Relaxed structures from a DFT study of O at the Σ5 (310)[001] symmetric tilt grain boundary in bcc Mo

They can include metastable forms and reference structures, such as a clean host or a free molecule. Learned potentials proposed many of the starting structures, and made any amorphous part.

A slab (Mo130O), relaxed in r2SCAN with the first 15 atoms held:
131
Lattice="7.8769 4.9818 0 -7.8769 4.9818 0 0 0 37.72" pbc="T T F"
Mo -1.161 1.522 17.173
Mo 1.989 1.522 17.173
Mo -2.737 6.504 17.173
Mo 0.414 6.504 17.173
Mo 3.565 6.504 17.173
Mo -4.721 4.457 18.357
Mo -1.57 4.457 18.357
Mo 1.581 4.457 18.357
Mo 4.732 4.457 18.357
Mo 0.005 9.439 18.357
Mo -1.973 1.498 19.564
Mo 1.178 1.498 19.564
Mo -3.548 6.48 19.564
Mo -0.397 6.48 19.564
Mo 2.754 6.48 19.564
Mo -2.824 3.409 6.492
Mo 0.326 3.409 6.492
Mo 3.477 3.409 6.492
Mo -1.249 8.39 6.492
Mo 1.902 8.39 6.492
Mo -1.252 1.572 7.281
Mo 1.899 1.573 7.281
Mo -2.828 6.554 7.281
Mo 0.323 6.554 7.281
Mo 3.474 6.554 7.281
Mo -4.404 4.506 8.245
Mo -1.253 4.506 8.245
Mo 1.897 4.506 8.245
Mo 5.048 4.506 8.245
Mo 0.322 9.488 8.245
Mo -2.826 2.5 9.289
Mo 0.325 2.5 9.289
Mo 3.476 2.5 9.289
Mo -1.251 7.481 9.289
Mo 1.9 7.481 9.289
Mo -5.978 5.488 10.256
Mo -2.827 5.488 10.256
Mo 0.324 5.488 10.256
Mo 3.475 5.488 10.256
Mo 6.625 5.488 10.256
Mo -4.4 3.506 11.27
Mo -1.249 3.506 11.27
Mo 1.902 3.506 11.27
Mo 5.052 3.506 11.27
Mo 0.326 8.488 11.27
Mo 0.32 1.516 12.264
Mo -4.406 6.498 12.264
Mo -1.255 6.498 12.264
Mo 1.895 6.498 12.264
Mo 5.046 6.498 12.264
Mo -5.982 4.506 13.257
Mo -2.831 4.507 13.257
Mo 0.32 4.506 13.257
Mo 3.47 4.506 13.257
Mo 6.621 4.507 13.257
Mo -1.253 2.52 14.249
Mo 1.898 2.52 14.248
Mo -2.828 7.502 14.249
Mo 0.323 7.502 14.248
Mo 3.473 7.502 14.248
Mo 0.328 0.511 15.247
Mo -4.399 5.493 15.247
Mo -1.248 5.493 15.247
Mo 1.903 5.493 15.247
Mo 5.054 5.493 15.247
Mo -2.841 3.52 16.249
Mo 0.31 3.52 16.249
Mo 3.461 3.52 16.249
Mo -1.265 8.502 16.249
Mo 1.886 8.502 16.249
Mo -3.456 3.495 20.471
Mo -0.304 3.495 20.469
Mo 2.845 3.495 20.468
Mo -1.881 8.477 20.471
Mo 1.27 8.475 20.467
Mo -0.319 0.483 21.474
Mo -5.046 5.465 21.474
Mo -1.894 5.464 21.473
Mo 1.256 5.465 21.478
Mo 4.407 5.463 21.473
Mo -1.886 2.495 22.483
Mo 1.264 2.496 22.488
Mo -3.464 7.477 22.483
Mo -0.312 7.477 22.485
Mo 2.838 7.477 22.485
Mo -6.609 4.48 23.459
Mo -3.458 4.481 23.466
Mo -0.305 4.481 23.462
Mo 2.841 4.481 23.462
Mo 5.993 4.481 23.466
Mo -0.309 1.492 24.461
Mo -5.034 6.474 24.461
Mo -1.883 6.469 24.456
Mo 1.267 6.477 24.466
Mo 4.417 6.469 24.456
Mo -5.04 3.49 25.461
Mo -1.892 3.487 25.461
Mo 1.26 3.497 25.475
Mo 4.412 3.487 25.461
Mo -0.317 8.472 25.46
Mo -6.617 5.471 26.445
Mo -3.464 5.479 26.458
Mo -0.318 5.475 26.456
Mo 2.839 5.476 26.456
Mo 5.985 5.479 26.457
Mo -3.454 2.474 27.448
Mo -1.892 7.456 27.448
Mo -0.317 2.492 27.467
Mo 2.846 2.493 27.465
Mo 1.265 7.471 27.464
Mo -5.018 4.467 28.438
Mo -1.885 4.458 28.435
Mo 4.416 4.458 28.434
Mo -0.327 9.449 28.438
Mo 1.266 4.493 28.49
Mo 1.264 1.471 29.377
Mo -1.886 1.498 29.474
Mo -3.463 6.48 29.474
Mo -0.322 6.482 29.457
Mo 2.85 6.481 29.459
Mo -3.46 3.544 30.446
Mo -1.897 8.523 30.446
Mo 1.26 8.488 30.449
Mo -0.288 3.538 30.512
Mo 2.809 3.538 30.513
Mo -0.285 0.533 31.205
Mo -5.065 5.515 31.206
Mo -1.867 5.316 31.253
Mo 4.395 5.315 31.251
Mo 1.264 5.78 31.264
O 1.263 2.196 31.409

A slab (Mo129O), relaxed in r2SCAN with the first 15 atoms held:
130
Lattice="7.8769 4.9818 0 -7.8769 4.9818 0 0 0 37.72" pbc="T T F"
Mo -1.161 1.522 17.173
Mo 1.989 1.522 17.173
Mo -2.737 6.504 17.173
Mo 0.414 6.504 17.173
Mo 3.565 6.504 17.173
Mo -4.721 4.457 18.357
Mo -1.57 4.457 18.357
Mo 1.581 4.457 18.357
Mo 4.732 4.457 18.357
Mo 0.005 9.439 18.357
Mo -1.973 1.498 19.564
Mo 1.178 1.498 19.564
Mo -3.548 6.48 19.564
Mo -0.397 6.48 19.564
Mo 2.754 6.48 19.564
Mo -2.824 3.408 6.493
Mo 0.327 3.408 6.493
Mo 3.478 3.408 6.492
Mo -1.248 8.39 6.492
Mo 1.903 8.39 6.492
Mo -1.251 1.572 7.282
Mo 1.899 1.572 7.282
Mo -2.827 6.554 7.282
Mo 0.324 6.554 7.282
Mo 3.475 6.554 7.282
Mo -4.403 4.506 8.246
Mo -1.253 4.506 8.246
Mo 1.898 4.506 8.246
Mo 5.049 4.506 8.246
Mo 0.323 9.488 8.245
Mo -2.825 2.499 9.289
Mo 0.326 2.499 9.29
Mo 3.476 2.499 9.29
Mo -1.25 7.481 9.289
Mo 1.901 7.481 9.289
Mo -5.977 5.488 10.256
Mo -2.826 5.488 10.257
Mo 0.325 5.487 10.256
Mo 3.475 5.487 10.256
Mo 6.626 5.487 10.256
Mo -4.399 3.506 11.27
Mo -1.248 3.506 11.27
Mo 1.903 3.506 11.27
Mo 5.053 3.506 11.27
Mo 0.327 8.488 11.27
Mo 0.321 1.516 12.265
Mo -4.406 6.498 12.265
Mo -1.255 6.498 12.265
Mo 1.896 6.498 12.264
Mo 5.047 6.498 12.264
Mo -5.981 4.507 13.257
Mo -2.831 4.506 13.258
Mo 0.32 4.506 13.257
Mo 3.471 4.506 13.257
Mo 6.622 4.506 13.257
Mo -1.252 2.52 14.249
Mo 1.898 2.52 14.248
Mo -2.828 7.502 14.249
Mo 0.323 7.502 14.248
Mo 3.474 7.502 14.249
Mo 0.328 0.511 15.247
Mo -4.398 5.493 15.247
Mo -1.247 5.493 15.247
Mo 1.903 5.493 15.247
Mo 5.054 5.493 15.246
Mo -2.841 3.52 16.25
Mo 0.31 3.52 16.25
Mo -1.265 8.502 16.25
Mo 1.886 8.502 16.248
Mo 3.461 3.52 16.25
Mo -3.457 3.494 20.469
Mo -0.306 3.492 20.469
Mo 2.846 3.494 20.472
Mo -1.88 8.475 20.47
Mo 1.271 8.474 20.469
Mo -0.322 0.479 21.48
Mo -5.047 5.462 21.474
Mo -1.893 5.462 21.472
Mo 1.258 5.463 21.476
Mo 4.407 5.462 21.473
Mo -1.889 2.492 22.485
Mo 1.263 2.491 22.479
Mo -3.464 7.477 22.485
Mo -0.315 7.474 22.484
Mo 2.836 7.473 22.484
Mo -6.612 4.478 23.462
Mo -3.46 4.474 23.466
Mo -0.312 4.477 23.46
Mo 2.837 4.476 23.468
Mo 5.994 4.474 23.465
Mo -0.313 1.49 24.468
Mo -5.037 6.461 24.451
Mo -1.883 6.462 24.453
Mo 1.264 6.473 24.469
Mo 4.417 6.464 24.456
Mo 1.259 3.484 25.448
Mo -5.043 3.476 25.459
Mo -1.899 3.482 25.46
Mo 4.407 3.479 25.479
Mo -0.323 8.469 25.47
Mo -6.623 5.47 26.46
Mo -3.476 5.471 26.463
Mo -0.318 5.47 26.457
Mo 2.842 5.471 26.454
Mo 5.972 5.463 26.456
Mo 2.846 2.484 27.412
Mo -1.893 7.459 27.432
Mo -3.476 2.457 27.464
Mo -0.325 2.466 27.463
Mo 1.267 7.457 27.48
Mo 1.288 4.444 28.418
Mo -5.04 4.452 28.409
Mo -1.908 4.462 28.423
Mo 4.418 4.458 28.499
Mo -0.324 9.425 28.475
Mo -1.872 1.475 29.457
Mo 1.282 1.508 29.455
Mo -0.314 6.414 29.457
Mo -3.455 6.458 29.493
Mo 2.81 6.478 29.46
Mo 2.772 3.542 30.324
Mo -3.496 3.523 30.431
Mo -0.354 3.547 30.427
Mo -1.78 8.401 30.39
Mo 1.247 8.494 30.5
Mo -0.235 0.708 31.217
Mo -5.001 5.373 31.218
Mo 1.246 5.425 31.213
Mo -1.945 5.301 31.263
O -0.364 8.724 31.803

A slab (Mo130O), relaxed in r2SCAN with the first 15 atoms held:
131
Lattice="7.8769 4.9818 0 -7.8769 4.9818 0 0 0 37.72" pbc="T T F"
Mo -1.161 1.522 17.173
Mo 1.989 1.522 17.173
Mo -2.737 6.504 17.173
Mo 0.414 6.504 17.173
Mo 3.565 6.504 17.173
Mo -4.721 4.457 18.357
Mo -1.57 4.457 18.357
Mo 1.581 4.457 18.357
Mo 4.732 4.457 18.357
Mo 0.005 9.439 18.357
Mo -1.973 1.498 19.564
Mo 1.178 1.498 19.564
Mo -3.548 6.48 19.564
Mo -0.397 6.48 19.564
Mo 2.754 6.48 19.564
O -4.403 6.669 5.894
Mo -2.816 3.362 6.477
Mo 0.291 3.424 6.516
Mo 3.48 3.667 6.506
Mo 1.893 8.342 6.477
Mo -1.214 8.408 6.517
Mo 1.921 1.537 7.202
Mo -2.852 6.516 7.204
Mo -1.23 1.567 7.296
Mo 0.3 6.549 7.298
Mo 3.476 6.556 7.258
Mo -1.262 4.504 8.237
Mo 0.332 9.486 8.237
Mo -4.405 4.436 8.27
Mo 1.891 4.497 8.259
Mo 5.055 4.497 8.261
Mo 3.476 2.49 9.236
Mo -2.813 2.49 9.299
Mo 0.326 2.482 9.312
Mo -1.251 7.464 9.312
Mo 1.888 7.472 9.299
Mo -5.978 5.496 10.242
Mo -2.826 5.496 10.243
Mo 0.314 5.492 10.277
Mo 3.475 5.488 10.257
Mo 6.637 5.493 10.277
Mo -4.398 3.503 11.273
Mo -1.244 3.51 11.264
Mo 1.902 3.504 11.271
Mo 5.053 3.504 11.271
Mo 0.323 8.492 11.264
Mo -4.406 6.498 12.248
Mo 0.32 1.509 12.271
Mo -1.256 6.491 12.27
Mo 1.895 6.498 12.271
Mo 5.047 6.498 12.272
Mo -5.979 4.506 13.254
Mo -2.833 4.506 13.255
Mo 0.322 4.501 13.262
Mo 3.471 4.506 13.254
Mo 6.622 4.5 13.262
Mo -1.254 2.519 14.245
Mo 1.901 2.518 14.25
Mo 0.323 7.501 14.245
Mo -2.83 7.5 14.25
Mo 3.474 7.498 14.251
Mo -4.398 5.493 15.243
Mo 1.904 5.492 15.249
Mo 5.055 5.491 15.25
Mo 0.329 0.51 15.251
Mo -1.247 5.49 15.251
Mo 3.461 3.519 16.245
Mo 1.886 8.501 16.25
Mo -2.84 3.52 16.25
Mo 0.311 3.519 16.251
Mo -1.265 8.5 16.25
Mo -3.456 3.494 20.468
Mo -0.304 3.494 20.467
Mo 2.846 3.493 20.467
Mo -1.881 8.476 20.466
Mo 1.27 8.476 20.467
Mo -0.319 0.481 21.474
Mo -5.045 5.463 21.474
Mo -1.894 5.463 21.474
Mo 1.256 5.463 21.474
Mo 4.407 5.463 21.474
Mo -1.888 2.494 22.485
Mo 1.263 2.494 22.485
Mo -3.463 7.476 22.485
Mo -0.313 7.476 22.485
Mo 2.838 7.476 22.485
Mo -6.61 4.48 23.461
Mo -3.459 4.48 23.461
Mo -0.308 4.48 23.461
Mo 2.843 4.479 23.461
Mo 5.993 4.48 23.461
Mo -0.309 1.489 24.46
Mo -5.035 6.471 24.46
Mo -1.884 6.471 24.459
Mo 1.266 6.471 24.459
Mo 4.417 6.471 24.459
Mo -5.042 3.487 25.463
Mo -1.891 3.487 25.463
Mo 1.259 3.487 25.463
Mo 4.41 3.487 25.462
Mo -0.316 8.469 25.463
Mo -6.617 5.473 26.452
Mo -3.466 5.473 26.452
Mo -0.315 5.473 26.452
Mo 2.836 5.473 26.452
Mo 5.986 5.473 26.452
Mo -3.461 2.473 27.462
Mo -0.31 2.473 27.462
Mo 2.84 2.473 27.462
Mo -1.886 7.455 27.462
Mo 1.265 7.455 27.462
Mo -5.036 4.468 28.431
Mo -1.885 4.468 28.431
Mo 1.265 4.468 28.431
Mo 4.416 4.468 28.431
Mo -0.31 9.45 28.431
Mo -1.886 1.493 29.476
Mo 1.265 1.493 29.476
Mo -3.461 6.475 29.476
Mo -0.31 6.475 29.476
Mo 2.84 6.475 29.476
Mo -3.466 3.541 30.438
Mo -0.315 3.541 30.438
Mo 2.836 3.541 30.438
Mo -1.891 8.522 30.438
Mo 1.26 8.522 30.438
Mo -0.311 0.396 31.228
Mo -5.037 5.378 31.228
Mo -1.886 5.378 31.228
Mo 1.265 5.378 31.228
Mo 4.416 5.378 31.228

A slab (Mo130O), relaxed in r2SCAN with the first 15 atoms held:
131
Lattice="7.8769 4.9818 0 -7.8769 4.9818 0 0 0 37.72" pbc="T T F"
Mo -1.161 1.522 17.173
Mo 1.989 1.522 17.173
Mo -2.737 6.504 17.173
Mo 0.414 6.504 17.173
Mo 3.565 6.504 17.173
Mo -4.721 4.457 18.357
Mo -1.57 4.457 18.357
Mo 1.581 4.457 18.357
Mo 4.732 4.457 18.357
Mo 0.005 9.439 18.357
Mo -1.973 1.498 19.564
Mo 1.178 1.498 19.564
Mo -3.548 6.48 19.564
Mo -0.397 6.48 19.564
Mo 2.754 6.48 19.564
Mo -2.824 3.408 6.492
Mo 0.326 3.408 6.492
Mo 3.477 3.408 6.492
Mo -1.249 8.39 6.492
Mo 1.902 8.39 6.492
Mo -1.252 1.572 7.281
Mo 1.898 1.572 7.281
Mo -2.828 6.554 7.281
Mo 0.323 6.554 7.281
Mo 3.474 6.554 7.281
Mo -4.404 4.506 8.245
Mo -1.253 4.506 8.245
Mo 1.897 4.506 8.245
Mo 5.048 4.506 8.245
Mo 0.322 9.488 8.245
Mo -2.826 2.499 9.289
Mo 0.325 2.499 9.289
Mo 3.476 2.499 9.289
Mo -1.25 7.481 9.289
Mo 1.9 7.481 9.289
Mo -5.978 5.488 10.256
Mo -2.827 5.487 10.256
Mo 0.324 5.488 10.256
Mo 3.475 5.487 10.256
Mo 6.625 5.488 10.256
Mo -4.4 3.506 11.27
Mo -1.249 3.506 11.27
Mo 1.902 3.506 11.27
Mo 5.052 3.506 11.27
Mo 0.326 8.488 11.27
Mo 0.32 1.516 12.264
Mo -4.406 6.498 12.264
Mo -1.256 6.498 12.264
Mo 1.895 6.497 12.264
Mo 5.046 6.498 12.264
Mo -5.982 4.506 13.257
Mo -2.831 4.506 13.257
Mo 0.32 4.506 13.257
Mo 3.47 4.506 13.257
Mo 6.621 4.506 13.257
Mo -1.253 2.52 14.248
Mo 1.898 2.52 14.248
Mo -2.828 7.502 14.248
Mo 0.323 7.502 14.248
Mo 3.473 7.502 14.248
Mo 0.328 0.511 15.246
Mo -4.399 5.493 15.247
Mo -1.248 5.493 15.247
Mo 1.903 5.493 15.247
Mo 5.054 5.493 15.247
Mo -2.841 3.52 16.249
Mo 0.31 3.52 16.248
Mo 3.461 3.52 16.249
Mo -1.265 8.502 16.249
Mo 1.885 8.502 16.249
Mo -3.456 3.493 20.468
Mo -0.305 3.494 20.468
Mo 2.846 3.493 20.466
Mo -1.881 8.476 20.468
Mo 1.27 8.475 20.468
Mo -0.318 0.481 21.474
Mo -5.045 5.463 21.474
Mo -1.894 5.462 21.474
Mo 1.257 5.462 21.474
Mo 4.408 5.462 21.473
Mo -1.888 2.494 22.483
Mo 1.264 2.494 22.486
Mo -3.463 7.476 22.486
Mo -0.311 7.475 22.483
Mo 2.839 7.475 22.486
Mo -6.608 4.478 23.462
Mo -3.46 4.478 23.462
Mo -0.308 4.479 23.462
Mo 2.843 4.479 23.461
Mo 5.995 4.479 23.462
Mo -0.306 1.488 24.461
Mo -5.034 6.471 24.458
Mo -1.885 6.47 24.461
Mo 1.267 6.469 24.457
Mo 4.419 6.47 24.456
Mo -5.041 3.489 25.471
Mo -1.892 3.487 25.459
Mo 1.26 3.488 25.466
Mo 4.411 3.488 25.466
Mo -0.313 8.469 25.46
Mo -6.615 5.474 26.45
Mo -3.466 5.474 26.451
Mo -0.313 5.476 26.456
Mo 2.837 5.475 26.455
Mo 5.986 5.477 26.457
Mo -3.458 2.476 27.455
Mo -0.31 2.472 27.453
Mo 2.841 2.477 27.456
Mo -1.882 7.454 27.452
Mo 1.265 7.457 27.456
Mo -1.885 4.462 28.428
Mo 1.266 4.472 28.434
Mo 4.418 4.473 28.433
Mo -0.307 9.444 28.427
Mo -5.035 4.476 28.458
Mo -1.881 1.486 29.489
Mo 1.255 1.508 29.456
Mo -3.448 6.49 29.456
Mo -0.313 6.468 29.489
Mo 2.842 6.468 29.49
Mo -3.469 3.522 30.407
Mo 2.837 3.501 30.423
Mo -0.331 3.561 30.434
Mo -1.872 8.543 30.434
Mo 1.265 8.502 30.407
Mo -0.25 0.395 31.226
Mo -1.942 5.38 31.227
Mo 1.259 5.374 31.228
Mo 4.425 5.372 31.228
Mo -5.033 5.521 31.486
O -5.021 5.884 33.153
